Relaxed crystal structures

Ni3WO6 (R-3), relaxed in r2SCAN+U:
{"group": "R-3", "cell": {"a": 8.581, "c": 10.112}, "sites": [["Ni", "18f", 0.0445, 0.2702, 0.2058], ["W", "3a", 0, 0, 0], ["W", "3b", 0, 0, 0.5], ["O", "18f", 0.0196, 0.1878, 0.8861], ["O", "18f", 0.0255, 0.197, 0.3946]]}
